Relaxed surfaces of Sb2NaCuTa3Ir3Sn2 (R3m)

Miller indices refer to the conventional cell with roughly a = 4.4 Å, c = 43.6 Å. A slab's termination, or an adsorbate's site, needn't be the most stable one. Unless it was free, the lattice is the bulk crystal's, which may come from another functional.

A (0001) slab (1 Cu, 3 Ir, 1 Na, 2 Sb, 2 Sn and 3 Ta atoms), relaxed in r2SCAN with the first 4 atoms held:
12
Lattice="4.3599 0 0 -2.18 3.7758 0 0 0 28.3598" pbc="T T F"
Sn 2.18 1.259 11.838
Ta 0 2.517 13.638
Ir 2.18 1.259 14.497
Sn 0 0 15.407
Cu 0 0 7.607
Sb 0 2.517 8.186
Ta 0 0 10.048
Ir 0 2.517 10.919
Ta 2.18 1.259 17.257
Ir 0 0 18.015
Sb 0 2.517 19.16
Na 0 0 21.045

A (11-20) slab (5 Cu, 15 Ir, 5 Na, 10 Sb, 10 Sn and 15 Ta atoms), relaxed in r2SCAN:
60
Lattice="7.5516 0 0 2.5172 14.5915 0 0 0 23.6199" pbc="T T F"
Na 4.888 1.712 6.898
Sn 7.674 10.654 7.119
Sb 2.476 3.766 7.193
Sn 5.181 7.156 7.174
Sb 2.659 14.393 7.311
Cu 7.694 2.74 7.511
Ta 7.574 5.463 7.637
Ir 2.465 6.446 7.597
Ta 2.539 9.044 7.571
Ir 5.017 9.961 7.574
Ta 5.099 12.609 7.64
Ir 7.581 13.347 7.635
Cu 3.715 2.907 9.481
Sb 6.215 3.601 9.524
Sb 3.816 0.093 9.607
Na 1.246 1.73 9.626
Ta 3.738 5.52 9.561
Ir 6.279 6.323 9.648
Ta 6.24 9.069 9.566
Ir 8.791 9.927 9.618
Ta 8.796 12.678 9.64
Sn 8.742 7.304 9.694
Sn 3.72 10.838 9.684
Ir 3.863 13.428 9.662
Sb 0 0.001 11.81
Na 4.981 1.827 11.81
Cu 7.512 2.856 11.81
Sb 2.503 3.67 11.81
Ta 7.506 5.43 11.81
Ir 2.458 6.356 11.81
Sn 4.991 7.262 11.81
Ta 2.484 9.058 11.81
Ir 5.001 9.929 11.81
Sn 7.519 10.822 11.81
Ta 5.073 12.682 11.81
Ir 7.549 13.473 11.81
Sn 8.742 7.304 13.925
Sn 3.72 10.838 13.936
Sb 3.816 0.093 14.013
Na 1.246 1.73 13.994
Ir 6.279 6.323 13.972
Ir 8.791 9.927 14.002
Ta 8.796 12.678 13.98
Ir 3.863 13.428 13.958
Cu 3.715 2.907 14.139
Sb 6.215 3.601 14.096
Ta 3.738 5.52 14.059
Ta 6.24 9.069 14.054
Ta 7.574 5.463 15.983
Ir 2.465 6.446 16.023
Ta 2.539 9.044 16.048
Ir 5.017 9.961 16.046
Ta 5.099 12.609 15.98
Ir 7.581 13.347 15.985
Cu 7.694 2.74 16.109
Sb 2.659 14.393 16.309
Sb 2.476 3.766 16.427
Sn 5.181 7.156 16.446
Sn 7.674 10.654 16.5
Na 4.888 1.712 16.721

A (0001) slab (2 Cu, 6 Ir, 2 Na, 4 Sb, 4 Sn and 6 Ta atoms), relaxed in r2SCAN with the first 10 atoms held:
24
Lattice="4.3599 0 0 0 7.5516 0 0 0 29.4915" pbc="T T F"
Ir 2.18 1.259 12.051
Ir 0 5.034 12.051
Sn 0 0 12.97
Sn 2.18 3.776 12.97
Ta 2.18 1.259 14.77
Ta 0 5.034 14.77
Ir 0 0 15.629
Ir 2.18 3.776 15.629
Sn 0 2.517 16.539
Sn 2.18 6.293 16.539
Na 0 7.479 7.191
Cu 0 2.538 8.714
Cu 2.18 6.264 8.714
Sb 2.18 1.253 9.272
Sb 0 5.03 9.297
Ta 0 2.521 11.167
Ta 2.18 6.293 11.184
Ta 0 0.012 18.386
Ta 2.18 3.765 18.384
Ir 0 2.517 19.148
Ir 2.18 6.296 19.164
Sb 0 5.059 20.185
Sb 2.18 1.231 20.262
Na 0 2.465 22.07

A (1 0 -1 16) slab (5 Cu, 15 Ir, 5 Na, 10 Sb, 10 Sn and 15 Ta atoms), relaxed in r2SCAN with the first 42 atoms held:
60
Lattice="4.3599 0 0 0 24.8684 0 0 0 30.4713" pbc="T T F"
Ta 0 2.95 11.945
Sb 0 6.105 11.881
Ta 0 15.424 11.89
Ir 2.18 16.963 11.911
Sn 0 18.522 11.905
Ta 0 21.616 11.924
Ir 2.18 23.14 11.967
Sn 0 24.693 11.969
Ir 2.18 4.411 12.074
Cu 0 13.909 13.982
Sb 2.18 9.163 14.096
Sb 2.18 15.384 14.09
Ta 2.18 18.482 14.106
Ir 0 20.021 14.127
Sn 2.18 21.579 14.121
Ta 2.18 24.674 14.14
Ir 0 1.329 14.183
Sn 2.18 2.882 14.184
Ta 2.18 6.008 14.161
Na 2.18 12.226 14.159
Ir 0 7.469 14.289
Cu 2.18 16.966 16.197
Sb 0 12.22 16.312
Sb 0 18.442 16.306
Ta 0 21.539 16.321
Ir 2.18 23.078 16.342
Sn 0 24.637 16.336
Ta 0 2.863 16.355
Ir 2.18 4.386 16.398
Sn 0 5.939 16.4
Ta 0 9.065 16.376
Na 0 15.283 16.375
Ir 2.18 10.526 16.505
Cu 0 20.024 18.412
Sb 2.18 21.499 18.521
Ta 2.18 24.597 18.536
Ir 0 1.267 18.557
Sn 2.18 2.826 18.552
Ta 2.18 5.921 18.571
Ir 0 7.444 18.614
Sn 2.18 8.997 18.615
Na 2.18 18.341 18.59
Sb 0 24.641 7.567
Ta 0 21.663 7.725
Ir 2.18 23.063 7.762
Ir 0 19.992 9.724
Ta 2.18 24.738 9.748
Ir 0 1.339 9.824
Sb 2.18 2.946 9.789
Ta 2.18 18.524 9.825
Sn 2.18 21.524 9.821
Cu 2.18 23.099 20.538
Ta 0 2.849 20.739
Ir 2.18 4.329 20.675
Sn 0 5.867 20.715
Sb 0 24.464 20.764
Na 0 21.143 21.126
Cu 0 1.346 22.703
Sb 2.18 2.687 22.862
Na 2.18 24.289 23.192

A (10-17) slab (4 Cu, 12 Ir, 4 Na, 8 Sb, 8 Sn and 12 Ta atoms), relaxed in r2SCAN with the first 18 atoms held:
48
Lattice="4.3599 0 0 -2.18 17.045 0 0 0 28.1884" pbc="T T F"
Sb 0 11.176 11.853
Ir 0 5.88 12.111
Ta 0 0.757 12.263
Sn 2.18 7.309 12.718
Ir 2.18 2.166 12.883
Na 0 13.971 13.106
Sn 0 3.603 13.485
Cu 2.18 15.591 13.598
Ta 2.18 10.197 13.915
Sb 0 16.907 14.274
Ir 0 11.492 14.603
Ta 0 6.445 14.709
Sb 2.18 13.127 15.086
Ir 2.18 7.831 15.343
Ta 2.18 2.708 15.496
Sn 0 9.261 15.95
Ir 0 4.117 16.115
Na 2.18 15.923 16.338
Ta 2.18 6.167 7.648
Ir 0 7.446 8.225
Ta 0 2.477 8.33
Sb 2.18 8.983 8.619
Ir 2.18 3.862 8.829
Na 2.18 12.024 9.322
Ta 0 15.925 9.333
Sn 0 5.23 9.526
Ir 0 0.24 9.624
Sn 2.18 1.651 10.265
Cu 0 13.575 10.426
Ta 0 8.241 10.72
Sb 2.18 14.907 11.035
Ir 2.18 9.55 11.352
Ta 2.18 4.477 11.508
Sn 2.18 5.557 16.705
Cu 2.18 0.51 16.865
Ta 0 12.144 17.157
Sb 0 1.791 17.518
Ir 2.18 13.478 17.722
Ta 2.18 8.416 17.992
Sb 0 14.974 18.215
Ir 0 9.835 18.517
Ta 0 4.756 18.754
Sn 2.18 11.23 19.055
Ir 2.18 6.135 19.264
Na 2.18 0.57 19.832
Sn 0 7.552 19.891
Cu 0 2.625 19.984
Sb 2.18 3.79 20.677
